Relaxed structures: PbPdPt2O6

In PbPdPt2O6, every Pd atom was replaced by Ni or Cu. Each began in the structure of PbPdPt2O6, and the atoms and the lattice relaxed within its symmetry.

PbPdPt2O6 (Cmmm), relaxed in LDA (SIESTA):
{"group": "Cmmm", "cell": {"a": 7.242, "b": 10.384, "c": 3.217}, "sites": [["O", "4j", 0, 0.174, 0.5], ["O", "8p", 0.1986, 0.3662, 0], ["Pb", "2a", 0, 0, 0], ["Pd", "2b", 0, 0.5, 0], ["Pt", "4f", 0.25, 0.25, 0.5]]}

PbNiPt2O6 (Cmmm), relaxed in PBEsol (VASP):
{"group": "Cmmm", "cell": {"a": 7.124, "b": 10.086, "c": 3.314}, "sites": [["Ni", "2b", 0, 0.5, 0], ["O", "4j", 0, 0.1662, 0.5], ["O", "8p", 0.1887, 0.3695, 0], ["Pb", "2a", 0, 0, 0], ["Pt", "4f", 0.25, 0.25, 0.5]]}

PbNiPt2O6 (Cmmm), relaxed in LDA (SIESTA):
{"group": "Cmmm", "cell": {"a": 7.068, "b": 10.052, "c": 3.277}, "sites": [["Ni", "2b", 0, 0.5, 0], ["O", "4j", 0, 0.1675, 0.5], ["O", "8p", 0.1881, 0.3695, 0], ["Pb", "2a", 0, 0, 0], ["Pt", "4f", 0.25, 0.25, 0.5]]}

PbCuPt2O6 (Cmmm), spin-polarized, relaxed in PBEsol (VASP):
{"group": "Cmmm", "cell": {"a": 7.232, "b": 10.424, "c": 3.218}, "sites": [["Cu", "2b", 0, 0.5, 0], ["O", "4j", 0, 0.1712, 0.5], ["O", "8p", 0.196, 0.3669, 0], ["Pb", "2a", 0, 0, 0], ["Pt", "4f", 0.25, 0.25, 0.5]]}

PbCuPt2O6 (Cmmm), spin-polarized, relaxed in LDA (SIESTA) (doubtful):
{"group": "Cmmm", "cell": {"a": 7.156, "b": 10.387, "c": 3.19}, "sites": [["Cu", "2b", 0, 0.5, 0], ["O", "4j", 0, 0.1717, 0.5], ["O", "8p", 0.1962, 0.3666, 0], ["Pb", "2a", 0, 0, 0], ["Pt", "4f", 0.25, 0.25, 0.5]]}

PbCuPt2O6 (Cmmm), held on the lattice of PbPdPt2O6, spin-polarized, relaxed in r2SCAN (VASP):
{"group": "Cmmm", "cell": {"a": 7.371, "b": 10.548, "c": 3.226}, "sites": [["Cu", "2b", 0, 0.5, 0], ["O", "4j", 0, 0.1738, 0.5], ["O", "8p", 0.1948, 0.367, 0], ["Pb", "2a", 0, 0, 0], ["Pt", "4f", 0.25, 0.25, 0.5]]}

PbCuPt2O6 (Cmmm), held on the lattice of PbPdPt2O6, spin-polarized, relaxed in PBEsol (VASP):
{"group": "Cmmm", "cell": {"a": 7.302, "b": 10.439, "c": 3.245}, "sites": [["Cu", "2b", 0, 0.5, 0], ["O", "4j", 0, 0.1719, 0.5], ["O", "8p", 0.1963, 0.3665, 0], ["Pb", "2a", 0, 0, 0], ["Pt", "4f", 0.25, 0.25, 0.5]]}

PbCuPt2O6 (Cmmm), held on the lattice of PbPdPt2O6, spin-polarized, relaxed in LDA (SIESTA) (doubtful):
{"group": "Cmmm", "cell": {"a": 7.245, "b": 10.384, "c": 3.216}, "sites": [["Cu", "2b", 0, 0.5, 0], ["O", "4j", 0, 0.1729, 0.5], ["O", "8p", 0.1967, 0.3664, 0], ["Pb", "2a", 0, 0, 0], ["Pt", "4f", 0.25, 0.25, 0.5]]}
